Relaxed structures from a DFT study of the reaction Si-CH3 + H2O → Si-OH + CH4 of one molecule with one Si-CH3 bond in organosilicate glass (SiCOH) with two methyl groups to three Si (modelled as Si27C18O45H54)

They can include metastable forms, forms that only their symmetry keeps from distorting, and reference structures, such as a clean host or a free molecule. Many lattices were held, and may come from another functional. Learned potentials proposed many of the starting structures, and made any amorphous part.

A cell of the film after the reaction, with the volatile product taken out (17 C, 52 H, 46 O and 27 Si atoms), relaxed in r2SCAN+rVV10:
142
Lattice="12.0142 -0.9735 0.2358 -0.9962 12.2226 0.3549 0.2379 0.334 12.0871" pbc="T T T"
H 6.038 2.79 0.439
O 0.532 6.104 0.431
Si 8.5 6.139 0.403
H 1.108 8.847 0.378
O 10.044 5.675 0.473
H 3.605 1.642 0.694
Si 2.012 5.508 0.702
H 7.71 2.467 0.923
O 4.112 8.754 1.055
H 9.902 9.717 1.458
Si 11.21 5.382 1.561
H 9.345 11.364 1.78
O 7.903 6.005 1.902
H -0.601 8.73 1.994
C 9.774 10.473 2.241
O 2.24 5.376 2.293
O 10.89 4.024 2.401
H 11.44 0.975 2.541
O 5.747 7.341 2.564
Si 4.591 8.471 2.561
H 10.762 10.742 2.626
C 11.407 6.785 2.735
H 9.717 1.258 2.788
Si 7.263 7.003 2.986
H 1.283 10.066 3.005
H 0.325 7.664 3.069
O 8.114 8.362 3.109
O 5.133 9.855 3.195
C 10.701 1.342 3.26
H 3.411 2.725 3.417
H 7.457 3.662 3.484
H 10.588 6.787 3.462
O 3.366 7.931 3.464
Si 8.713 9.798 3.585
Si 11.087 3.081 3.711
H 7.704 1.94 3.845
Si 2.115 4.789 3.799
H 2.543 11 3.822
H 0.874 11.585 3.848
C 1.497 10.683 3.882
H 5.75 0.325 4.014
O 0.639 4.108 3.97
H 4.418 4.077 3.965
O 7.458 10.771 3.982
H 10.72 0.682 4.134
C 3.455 3.573 4.109
C 7.461 2.914 4.284
O 7.282 6.199 4.38
H 1.105 2.263 4.53
Si 5.949 10.416 4.491
H 6.448 2.846 4.693
C 6.07 -0.345 4.818
O 2.237 6.031 4.849
O 10.149 3.62 4.921
O 9.579 9.575 4.939
Si 3.047 7.422 4.971
O 1.215 1.513 5.136
H 3.422 3.181 5.129
H 6.697 0.226 5.508
O -0.334 9.15 5.47
Si 1.157 9.796 5.457
Si 8.68 3.363 5.592
O 6.064 9.217 5.601
O 2.171 8.546 5.712
H 4.178 11.558 5.719
O 9.326 7.087 5.819
O 4.406 7.193 5.828
Si 7.948 6.253 5.855
Si 10.125 8.482 5.99
O 8.236 4.749 6.342
Si 0.648 1.804 6.631
Si 5.615 7.995 6.56
H 7.809 11.276 6.6
O 8.748 2.201 6.713
O 1.335 10.816 6.695
O 11.058 0.992 6.825
O 6.864 6.985 6.809
H 5.744 4.331 6.91
O 1.317 3.166 7.221
H 4.013 4.535 7.206
Si 9.569 1.022 7.478
H 1.212 6.239 7.507
O 9.944 9.07 7.478
O 1.036 0.548 7.563
H 4.808 3.008 7.617
C 4.93 4.098 7.604
C 7.744 11.621 7.636
H 6.689 11.654 7.931
O 5.183 8.518 8.027
Si 0.906 11.416 8.141
H 4.018 0.31 8.19
H 2.802 5.922 8.206
H 8.249 10.871 8.251
C 1.729 5.793 8.363
H 11.149 6.413 8.423
Si 1.18 4.049 8.586
O -0.048 10.348 8.922
Si 10.49 8.708 8.978
O 9.661 1.37 9.065
C 2.434 11.783 9.087
H 9.55 6.449 9.164
C 10.556 6.886 9.213
H 3.057 10.893 9.22
O 11.633 3.119 9.254
Si 5.394 4.682 9.287
H 1.448 6.365 9.256
O 5.365 6.299 9.424
Si 5.555 7.891 9.49
O 6.878 4.102 9.599
O 2.017 3.256 9.743
O 7.076 8.28 9.868
Si 10.392 2.446 10.046
O 9.46 9.43 10.009
H 2.192 12.196 10.069
H 10.995 6.598 10.175
O 9.352 3.639 10.384
O 4.411 4.107 10.449
O 4.549 8.555 10.566
H 1.473 9.042 10.706
H 7.119 11.265 10.785
Si 7.864 4.019 10.881
Si 8.125 9.044 10.853
Si 3.048 3.424 10.983
H 4.103 1.206 11.214
H 11.592 0.757 11.37
O 7.913 5.524 11.499
H 2.197 10.423 11.541
C 10.945 1.613 11.591
C 2.007 9.349 11.609
C 7.385 10.558 11.579
C 3.398 1.808 11.795
H 7.182 1.811 11.753
H 2.481 1.226 11.938
Si 3.579 8.436 11.858
O 8.591 8.009 12.026
O 2.376 4.396 12.103
H 10.08 1.25 12.157
H 11.498 2.313 12.227
C 7.262 2.827 12.155
O 3.338 6.854 12.161
H 6.481 10.326 12.151
H 8.096 11.059 12.242

A cell of the film after the reaction, with the volatile product taken out (17 C, 52 H, 46 O and 27 Si atoms), relaxed in r2SCAN+rVV10:
142
Lattice="12.0142 -0.9735 0.2358 -0.9962 12.2226 0.3549 0.2379 0.334 12.0871" pbc="T T T"
H 6.064 2.748 0.403
O 0.564 6.087 0.436
Si 8.535 6.145 0.437
H 1.116 8.852 0.362
O 10.083 5.695 0.493
H 3.624 1.638 0.705
Si 2.048 5.501 0.711
H 7.732 2.427 0.906
O 4.114 8.781 1.067
H 9.922 9.725 1.481
Si 11.252 5.387 1.574
H 9.346 11.37 1.781
O 7.952 6.016 1.941
H -0.542 8.734 2.004
O 2.263 5.358 2.302
C 9.786 10.49 2.253
O 10.915 4.037 2.421
O 5.781 7.365 2.535
C -0.541 7.763 2.509
H 11.452 0.987 2.551
Si 4.615 8.485 2.564
H 10.771 10.774 2.634
H 9.73 1.283 2.789
Si 7.284 7.022 3
H 1.316 10.066 3.016
H 0.399 7.667 3.064
O 8.136 8.378 3.136
O 5.153 9.865 3.209
C 10.712 1.357 3.268
H 3.403 2.698 3.426
H 7.481 3.694 3.484
H 10.664 6.792 3.483
O 3.404 7.923 3.474
Si 8.732 9.817 3.605
Si 11.106 3.091 3.73
H 7.725 1.969 3.836
Si 2.139 4.779 3.811
H 2.569 11.006 3.836
C 1.524 10.685 3.893
H 0.897 11.583 3.856
H 5.769 0.345 4.017
H 4.435 4.04 3.95
O 0.657 4.112 3.991
O 7.476 10.788 4.001
H 10.719 0.692 4.138
C 3.468 3.548 4.113
C 7.481 2.941 4.279
O 7.263 6.226 4.399
H 1.114 2.254 4.526
Si 5.964 10.434 4.505
H 6.467 2.873 4.684
C 6.086 -0.323 4.824
O 10.169 3.627 4.943
O 2.277 6.022 4.857
Si 3.078 7.418 4.981
O 9.605 9.599 4.956
O 1.211 1.5 5.129
H 3.447 3.161 5.135
H 6.714 0.248 5.512
O -0.314 9.158 5.477
Si 1.182 9.794 5.466
Si 8.691 3.381 5.598
O 6.074 9.242 5.622
O 2.19 8.538 5.712
H 4.192 11.584 5.724
O 9.343 7.097 5.797
O 4.435 7.202 5.846
Si 7.96 6.272 5.861
Si 10.144 8.489 5.994
O 8.248 4.768 6.345
Si 0.641 1.79 6.622
Si 5.638 8.014 6.578
H 7.818 11.283 6.628
O 8.739 2.216 6.718
O 1.365 10.809 6.709
O 11.055 1.018 6.81
H 5.42 4.694 6.825
O 6.895 7.014 6.828
O 1.335 3.132 7.226
H 3.917 3.987 7.431
O 0.992 0.516 7.543
Si 9.574 1.045 7.482
H 5.42 3.055 7.486
H 1.207 6.221 7.498
O 9.953 9.052 7.489
C 4.993 4.058 7.606
C 7.758 11.637 7.662
H 2.851 5.843 8.015
O 5.204 8.527 8.049
H 6.706 11.662 7.965
Si 0.902 11.413 8.143
H 3.963 0.393 8.214
C 1.799 5.763 8.298
H 8.276 10.896 8.278
H 11.176 6.396 8.429
Si 1.217 4.039 8.578
O -0.032 10.329 8.925
Si 10.505 8.687 8.986
O 9.686 1.407 9.065
C 2.407 11.837 9.101
H 1.642 6.354 9.209
H 9.576 6.423 9.169
C 10.579 6.865 9.219
H 3.064 10.972 9.234
O 11.677 3.137 9.262
Si 5.439 4.673 9.286
O 5.355 6.29 9.422
Si 5.57 7.88 9.504
O 6.94 4.146 9.601
O 2.06 3.257 9.739
O 7.096 8.245 9.888
O 9.476 9.406 10.02
Si 10.432 2.467 10.051
H 2.139 12.234 10.083
H 11.019 6.579 10.18
O 9.405 3.666 10.406
O 4.472 4.064 10.445
O 4.575 8.552 10.585
H 1.495 9.011 10.694
H 7.137 11.25 10.771
Si 7.909 4.03 10.894
Si 8.141 9.027 10.864
Si 3.092 3.413 10.981
H 4.11 1.179 11.235
H 11.621 0.748 11.346
O 7.945 5.519 11.549
H 2.206 10.413 11.505
C 10.985 1.609 11.582
C 2.021 9.339 11.595
C 7.397 10.549 11.572
H 7.232 1.797 11.7
C 3.415 1.799 11.807
Si 3.597 8.442 11.871
H 2.489 1.233 11.958
C 7.297 2.803 12.128
O 2.432 4.4 12.096
O 8.608 8.012 12.053
H 6.49 10.323 12.142
H 10.12 1.249 12.15
H 11.551 2.294 12.224
O 3.371 6.861 12.19
H 8.106 11.053 12.235

A cell of the film after the gas was taken out (18 C, 54 H, 45 O and 27 Si atoms), relaxed in r2SCAN+rVV10:
144
Lattice="12.0142 -0.9735 0.2358 -0.9962 12.2226 0.3549 0.2379 0.334 12.0871" pbc="T T T"
H 6.088 2.807 0.319
O 0.525 6.099 0.324
H 3.508 1.605 0.563
Si 2.016 5.524 0.584
H 7.765 2.489 0.794
O 4.088 8.771 0.959
Si 11.204 5.434 1.436
H 9.933 9.739 1.377
H 9.208 11.335 1.615
O 7.951 6.033 1.818
H -0.439 8.746 1.939
C 9.726 10.518 2.12
O 10.766 4.085 2.233
O 2.274 5.415 2.171
H 11.384 1.033 2.426
O 5.763 7.353 2.415
C -0.565 7.768 2.415
Si 4.618 8.494 2.448
H 10.681 10.909 2.483
H 9.661 1.358 2.616
Si 7.267 7.019 2.886
H 1.568 9.802 2.944
H 0.308 7.58 3.05
O 8.107 8.384 3.034
C 10.632 1.424 3.118
O 5.199 9.877 3.052
H 3.366 2.794 3.337
H 10.582 6.851 3.317
H 7.332 3.679 3.415
O 3.419 7.979 3.398
H 0.699 11.263 3.447
Si 8.727 9.813 3.495
Si 11.009 3.169 3.561
H 7.618 1.96 3.75
Si 2.054 4.859 3.683
C 1.491 10.562 3.726
H 2.437 11.114 3.742
O 0.541 4.298 3.813
H 5.725 0.319 3.889
H 10.603 0.776 4
C 3.367 3.627 4.047
H 4.334 4.139 3.965
O 7.49 10.783 3.952
H 1.084 2.038 4.114
C 7.369 2.923 4.206
O 7.242 6.219 4.282
Si 5.958 10.427 4.387
H 0.616 0.385 4.545
H 6.368 2.836 4.641
C 6.05 -0.343 4.698
O 2.203 6.104 4.728
O 10.056 3.681 4.771
O 9.665 9.565 4.799
H 2.262 0.943 4.865
C 1.214 1.25 4.853
Si 3.067 7.452 4.89
H 3.281 3.228 5.06
H 6.659 0.24 5.393
O -0.317 9.072 5.385
Si 1.15 9.775 5.359
Si 8.619 3.381 5.481
O 6.022 9.225 5.494
H 4.161 11.54 5.592
O 9.312 7.08 5.686
O 2.229 8.594 5.658
Si 7.925 6.263 5.752
O 4.412 7.168 5.751
Si 10.143 8.452 5.868
O 8.181 4.758 6.252
Si 0.631 1.735 6.526
Si 5.605 8.006 6.468
H 7.761 11.287 6.519
O 8.741 2.21 6.587
O 1.245 10.861 6.552
O 11.038 0.959 6.716
H 5.448 4.656 6.73
O 6.872 7.022 6.72
O 1.323 3.112 7.07
H 3.89 4.05 7.304
H 1.152 6.229 7.303
O 9.944 9.058 7.347
Si 9.551 1.034 7.37
H 5.334 3.036 7.425
C 4.962 4.064 7.51
O 0.993 0.533 7.569
C 7.707 11.638 7.554
H 2.802 5.867 7.813
O 5.165 8.536 7.929
H 6.656 11.677 7.859
H 4.028 0.209 8.01
C 1.752 5.776 8.1
Si 0.867 11.388 8.051
H 8.218 10.89 8.168
H 11.095 6.366 8.266
Si 1.187 4.051 8.402
Si 10.469 8.665 8.85
O -0.055 10.276 8.806
O 9.651 1.413 8.95
C 2.442 11.705 8.937
H 1.596 6.368 9.012
H 9.491 6.422 8.997
H 3.04 10.795 9.047
O 11.641 3.145 9.074
C 10.504 6.84 9.058
Si 5.401 4.689 9.188
O 5.306 6.307 9.318
Si 5.53 7.897 9.387
O 6.907 4.175 9.498
O 2.026 3.316 9.594
O 7.06 8.258 9.754
Si 10.411 2.495 9.903
O 9.447 9.394 9.883
H 2.258 12.132 9.924
H 10.931 6.533 10.018
O 9.387 3.699 10.252
O 4.439 4.073 10.346
O 4.547 8.587 10.467
H 1.448 9.041 10.61
H 7.034 11.257 10.56
Si 8.097 9.06 10.722
Si 7.903 4.071 10.771
Si 3.04 3.437 10.853
H 4.033 1.193 11.077
H 11.627 0.811 11.22
C 10.991 1.674 11.445
O 7.949 5.566 11.411
H 2.183 10.443 11.398
C 7.362 10.608 11.38
C 1.994 9.371 11.498
C 3.326 1.799 11.649
H 7.239 1.847 11.61
H 2.393 1.235 11.755
Si 3.566 8.461 11.751
H 10.137 1.325 12.036
C 7.313 2.857 12.029
O 2.388 4.413 11.981
O 3.325 6.875 12.025
O 8.523 8.074 11.951
H 6.499 10.397 12.019
H 8.1 11.165 11.964
H 11.562 2.377 12.062
O 10.317 6.161 12.421
Si 8.749 6.541 12.394
H 1.342 9.227 12.365

A cell of the film with the gas or its products, at a minimum along the reaction's path (18 C, 56 H, 46 O and 27 Si atoms), relaxed in r2SCAN+rVV10:
147
Lattice="12.1381 -0.1756 0.0355 -0.1779 12.2876 0.3125 0.0369 0.3095 12.2571" pbc="T T T"
H 10.73 5.674 0.206
H 9.304 3.394 0.377
C 9.819 2.446 0.55
O 1.303 7.433 0.527
H 9.063 1.667 0.709
C 4.009 10.443 0.668
H 3.503 9.477 0.791
O 6.974 4.43 1.026
Si 10.519 9.381 1.03
H 5.04 10.342 1.017
O 1.598 11.868 0.963
O 3.973 0.93 1.143
H 11.691 4.606 1.227
C 11.154 5.557 1.209
O 4.603 6.767 1.19
H 8.162 10.08 1.171
O 11.21 10.857 1.184
Si 5.383 1.691 1.258
H 10.384 2.543 1.483
H 8.362 8.346 1.462
O 6.55 0.618 1.643
Si 0.13 7.122 1.622
Si 3.087 11.751 1.577
C 8.8 9.333 1.65
H 10.321 5.499 1.919
O 11.407 8.307 1.861
O 5.367 2.865 2.386
Si 6.45 4.092 2.553
H 8.765 9.505 2.729
Si 4.877 6.72 2.772
O 0.881 6.757 3.016
O 5.668 5.373 3.167
O 5.776 8.002 3.177
O 6.314 10.566 3.154
O 2.974 11.451 3.174
H 11.691 -0.038 3.256
H 8.411 2.787 3.254
Si 6.79 12.109 3.303
O 2.069 9.031 3.548
O 8.399 12.149 3.459
C 7.857 3.649 3.639
O 3.478 6.758 3.57
H 8.553 4.49 3.73
H 11.103 10.545 3.743
Si 2.054 7.442 3.885
Si 5.814 9.332 4.082
H 1.373 1.151 4.155
Si 2.877 10.252 4.246
O 6.251 0.493 4.273
C 11.083 11.513 4.252
H 0.626 2.741 4.415
H 7.508 3.393 4.643
H 10.871 6.166 4.608
O 4.344 9.69 4.644
C 1.347 2.021 4.818
H 2.34 2.482 4.774
Si 9.376 11.934 4.76
H 10.853 7.878 5.069
H 11.719 11.43 5.137
O 9.417 1.025 5.316
O 6.789 9.117 5.343
O 1.73 7.247 5.449
C 10.957 6.857 5.452
O 2.177 10.736 5.616
O 8.815 10.711 5.678
Si 5.86 0.351 5.854
O 4.264 0.103 5.956
H 3.471 4.279 5.969
H 10.117 6.665 6.129
H 10.537 3.803 6.19
H 5.687 2.733 6.333
Si 0.415 6.802 6.304
Si 7.497 10.123 6.427
Si 0.942 1.546 6.556
H 7.312 2.136 6.727
O 0.615 5.233 6.669
O 11.55 0.876 6.798
Si 10.037 1.461 6.76
C 6.25 1.897 6.762
O 6.469 11.344 6.771
H 8.931 3.657 6.926
Si 2.819 11.571 6.88
C 9.961 3.288 6.965
C 3.38 4.461 7.045
O 1.888 0.342 7.074
H 3.822 5.435 7.275
O 1.135 2.807 7.555
H 3.959 3.693 7.571
Si 1.631 4.347 7.587
O 0.482 7.722 7.637
H 3.288 7.718 7.664
H 8.559 8.33 7.666
H 5.96 1.8 7.814
O 9.185 0.714 7.932
H 10.386 3.57 7.935
C 7.919 9.177 7.931
H 4.117 9.847 8.088
O 3.992 7.42 8.257
C 3.309 10.545 8.316
H 7.003 8.781 8.379
H 9.849 6.711 8.664
H 8.448 9.785 8.669
H 2.457 9.982 8.71
O 1.408 4.847 9.117
H 3.607 7.474 9.147
H 3.65 11.219 9.111
Si 12.019 7.776 9.155
O 11.636 9.361 9.263
Si 9.332 0.384 9.514
H 6.947 4.166 9.513
C 10.562 6.698 9.495
H 10.868 5.659 9.656
O 10.008 11.297 9.996
H 6.945 11.648 10.049
H 6.24 7.681 10.072
H 7.066 1.075 10.183
O 10.144 1.615 10.207
H 2.247 1.985 10.188
O 1.079 7.688 10.176
C 7.664 0.161 10.255
C 7.51 4.28 10.447
H 8.043 5.236 10.393
H 10.034 7.05 10.388
H 8.251 3.478 10.492
Si 11.174 10.302 10.482
H 3.479 3.193 10.619
Si 1.257 4.18 10.592
C 2.471 2.832 10.847
O 11.853 3.511 10.855
C 6.169 7.861 11.149
O 0.274 11.348 11.067
O 3.406 7.25 11.16
H 5.983 8.929 11.306
Si 10.984 2.266 11.437
Si 1.823 7.014 11.426
O 5.085 5.248 11.568
O 1.511 5.437 11.604
H 7.137 7.618 11.601
H 7.549 12.186 11.63
O 10.609 9.34 11.681
H 2.472 2.471 11.878
Si 6.341 4.245 11.863
Si 4.821 6.835 11.856
H 4.061 10.98 11.853
O 12.043 1.181 12.018
O 5.786 2.718 12.099
Si 0.209 12.13 12.502

A cell of the film with the gas or its products, at a minimum along the reaction's path (18 C, 56 H, 46 O and 27 Si atoms), relaxed in r2SCAN+rVV10:
147
Lattice="12.1381 -0.1756 0.0355 -0.1779 12.2876 0.3125 0.0369 0.3095 12.2571" pbc="T T T"
Si 0.261 11.659 0.332
H 10.693 5.092 0.367
H 9.166 3.122 0.62
C 4.273 10.583 0.628
H 3.811 9.588 0.66
C 9.716 2.196 0.803
H 8.989 1.387 0.939
O 1.746 11.779 0.898
Si 10.479 9.283 0.996
H 5.283 10.507 1.04
O 3.97 1.027 1.143
O 7.014 4.477 1.139
O 4.724 6.912 1.225
Si 5.388 1.76 1.34
C 11.232 5.153 1.317
H 8.113 8.765 1.327
H 8.382 10.517 1.319
O 11.487 10.531 1.313
H 11.908 4.297 1.365
Si 0.008 6.906 1.452
Si 3.222 11.787 1.54
O 11.087 7.946 1.676
C 8.793 9.559 1.652
O 6.486 0.653 1.814
H 10.252 2.313 1.751
H 10.495 5.061 2.123
O 5.345 2.939 2.459
Si 6.441 4.153 2.649
H 8.791 9.565 2.746
O 0.951 6.799 2.768
Si 4.905 6.806 2.817
O 3.123 11.457 3.131
O 5.649 5.441 3.23
O 8.563 0.008 3.265
O 5.817 8.051 3.317
H 8.379 2.852 3.438
O 2.066 9.088 3.446
O 6.348 10.628 3.373
H 11.458 12.084 3.55
Si 6.775 12.191 3.481
O 3.474 6.842 3.561
C 7.798 3.708 3.793
Si 2.008 7.494 3.756
H 8.478 4.558 3.922
H 10.963 10.436 3.911
H 1.201 1.041 3.98
H 0.821 2.769 4.136
Si 5.799 9.373 4.232
Si 2.873 10.276 4.196
C 11.025 11.446 4.324
H 2.479 2.196 4.357
H 10.798 6.007 4.379
O 6.269 0.562 4.48
C 1.427 1.95 4.541
O 4.292 9.681 4.723
H 7.397 3.453 4.779
H 10.715 7.728 4.779
Si 9.378 12.034 4.857
C 10.822 6.724 5.205
H 11.713 11.406 5.175
O 1.544 7.276 5.281
O 9.611 1.155 5.354
O 6.721 9.145 5.549
O 2.079 10.808 5.491
H 9.954 6.535 5.846
O 8.701 10.879 5.783
Si 5.78 0.366 6.029
H 10.111 4.131 6.028
Si 0.248 6.771 6.131
O 4.018 12.345 6.329
Si 1.154 1.775 6.356
H 5.619 2.751 6.552
O 0.546 5.226 6.559
H 6.409 7.395 6.642
Si 7.465 10.203 6.582
H 3.625 5.449 6.677
O 11.736 1.622 6.839
Si 10.131 1.803 6.756
Si 2.675 11.567 6.822
C 9.695 3.582 6.877
H 8.618 3.768 6.911
O 1.765 0.392 6.954
C 6.089 1.879 7.021
O 6.386 11.363 6.973
H 7.156 2.073 7.149
O 1.921 3.012 7.088
H 5.416 6.355 7.191
O 6.31 6.701 7.314
O 0.165 7.706 7.453
Si 1.591 4.514 7.59
C 3.179 5.454 7.68
H 8.642 8.401 7.657
H 10.143 3.997 7.787
H 3.73 9.628 7.874
O 9.417 0.961 7.95
H 5.648 1.76 8.017
H 3.022 6.492 7.991
C 8.074 9.263 8.023
C 3.014 10.395 8.188
H 3.879 4.982 8.38
H 2.095 9.899 8.513
H 7.262 8.882 8.645
H 8.743 9.873 8.633
O 0.817 4.431 9.015
H 9.671 6.895 9.033
Si 12.007 7.695 9.068
H 3.432 10.919 9.054
O 11.761 9.288 9.317
Si 9.447 0.384 9.46
H 7.035 4.229 9.618
H 10.786 5.626 9.576
C 10.565 6.697 9.634
H 7.014 11.698 9.619
O 1.226 7.436 9.822
O 10.17 11.316 9.764
H 6.134 7.571 9.977
H 2.019 1.743 10.066
H 7.174 0.949 10.189
H 3.295 2.964 10.223
C 7.558 12.309 10.347
O 10.142 1.481 10.429
Si 11.216 10.297 10.44
Si 1.087 3.961 10.549
H 8.063 5.349 10.506
C 2.34 2.621 10.638
H 8.344 3.602 10.632
C 7.57 4.373 10.563
H 10.321 6.947 10.673
C 6.097 7.868 11.033
H 5.875 8.939 11.083
O 0.294 11.314 11.093
O 11.788 3.357 11.211
Si 1.792 6.874 11.223
O 3.361 7.227 11.278
H 7.573 11.77 11.302
O 1.592 5.277 11.365
H 7.093 7.708 11.461
O 10.474 9.444 11.618
Si 10.927 2.079 11.715
H 2.524 2.316 11.671
O 5.105 5.276 11.692
H 4.386 11.185 11.832
Si 4.815 6.874 11.894
Si 6.389 4.302 11.966
O 5.875 2.758 12.192
O 11.979 0.979 12.281
O 0.993 7.589 12.436

A cell of the film with the gas or its products, at a minimum along the reaction's path (18 C, 56 H, 46 O and 27 Si atoms), relaxed in r2SCAN+rVV10:
147
Lattice="12.1381 -0.1756 0.0355 -0.1779 12.2876 0.3125 0.0369 0.3095 12.2571" pbc="T T T"
O 11.978 0.665 0.368
H 10.694 4.942 0.546
Si 0.314 11.666 0.48
C 4.39 10.658 0.712
H 3.989 9.64 0.78
H 9.111 3.04 0.884
O 1.834 11.758 0.95
Si 10.468 9.324 1.024
C 9.714 2.165 1.138
O 4.705 7.004 1.144
H 5.415 10.647 1.091
O 4.015 1.086 1.196
O 7.074 4.532 1.151
H 9.039 1.348 1.403
Si 5.417 1.852 1.394
H 8.064 9.042 1.375
O 11.619 10.422 1.411
H 8.516 10.757 1.403
H 11.992 4.291 1.546
C 11.259 5.098 1.469
Si -0.069 6.915 1.464
O 10.925 7.884 1.606
Si 3.3 11.834 1.614
C 8.827 9.753 1.71
O 6.535 0.801 1.938
H 10.299 2.414 2.03
H 10.557 5.012 2.305
O 5.322 3.08 2.458
Si 6.44 4.275 2.651
Si 4.879 6.938 2.74
O 0.909 6.988 2.749
H 8.835 9.73 2.804
O 5.674 5.606 3.155
O 5.749 8.223 3.198
O 3.185 11.529 3.209
Si 6.95 0.026 3.293
O 6.32 10.768 3.44
O 8.557 0.096 3.457
H 11.602 0.235 3.459
H 8.345 2.97 3.494
O 3.441 6.954 3.473
O 2.047 9.207 3.58
C 7.756 3.824 3.841
Si 1.99 7.596 3.766
H 11.085 10.799 3.864
H 1.422 1.222 4.001
H 8.433 4.673 3.99
H 1.122 2.969 4.136
Si 5.8 9.455 4.23
Si 2.909 10.374 4.3
H 10.779 6.143 4.394
C 11.066 11.731 4.436
H 2.724 2.31 4.48
O 6.247 0.69 4.59
C 1.65 2.118 4.582
H 7.327 3.561 4.811
H 10.729 7.866 4.787
O 4.318 9.747 4.813
Si 9.378 12.095 5.037
H 4.693 3.706 5.134
C 10.813 6.862 5.218
O 1.544 7.261 5.279
H 11.771 11.624 5.266
H 3.825 5.215 5.502
O 6.794 9.13 5.46
O 2.142 10.955 5.59
O 9.469 1.12 5.678
C 4.61 4.537 5.839
H 9.965 4.198 5.901
H 5.555 5.084 5.872
H 9.937 6.694 5.852
O 8.801 10.807 5.853
O 4.259 0.178 6.202
Si 5.857 0.392 6.152
Si 0.228 6.876 6.157
Si 1.228 1.952 6.367
Si 7.5 10.129 6.551
O 11.776 1.811 6.706
O 0.425 5.346 6.68
H 6.123 2.741 6.792
C 9.658 3.72 6.834
H 4.357 4.166 6.829
Si 10.177 1.96 6.881
H 8.573 3.816 6.933
O 6.426 11.299 6.931
Si 2.701 11.718 6.934
O 1.792 0.568 7.01
O 1.917 3.199 7.163
C 6.328 1.776 7.26
O 0.165 7.866 7.449
H 7.384 1.731 7.535
H 8.584 8.281 7.628
H 10.131 4.258 7.661
Si 1.369 4.588 7.764
C 8.012 9.138 7.998
H 3.686 9.772 8.031
H 5.736 1.727 8.181
O 2.664 5.474 8.185
O 9.688 1.335 8.297
C 2.974 10.552 8.323
H 2.467 6.327 8.601
H 7.151 8.759 8.553
H 2.041 10.075 8.632
H 8.65 9.707 8.679
O 0.426 4.283 9.056
Si 12.017 7.781 9.075
H 9.613 7.195 9.162
H 3.381 11.083 9.191
H 7.085 11.753 9.297
H 10.653 5.775 9.422
O 11.913 9.358 9.45
Si 9.495 0.379 9.582
C 10.534 6.843 9.633
H 7.152 4.089 9.667
O 10.243 11.341 9.659
O 1.208 7.343 9.773
H 5.848 7.584 9.813
H 1.816 1.652 10.091
H 3.033 2.941 10.08
H 7.155 0.763 10.192
C 7.564 12.184 10.18
H 8.054 5.392 10.456
Si 11.255 10.397 10.485
C 2.143 2.567 10.599
Si 0.831 3.852 10.579
C 7.651 4.384 10.598
H 10.412 6.965 10.716
H 8.493 3.702 10.755
O 10.012 1.136 10.917
C 5.877 7.916 10.856
H 5.576 8.968 10.888
H 7.529 11.441 10.986
Si 1.662 6.766 11.222
H 6.914 7.85 11.204
O 0.261 11.471 11.184
O 11.587 3.215 11.328
O 3.237 7.041 11.301
O 1.349 5.192 11.352
H 2.436 2.313 11.623
O 10.44 9.587 11.642
O 5.164 5.29 11.7
Si 4.746 6.859 11.845
H 4.45 11.242 11.908
Si 10.854 1.951 12.033
Si 6.454 4.333 11.988
O 5.937 2.793 12.231
O 0.855 7.547 12.385
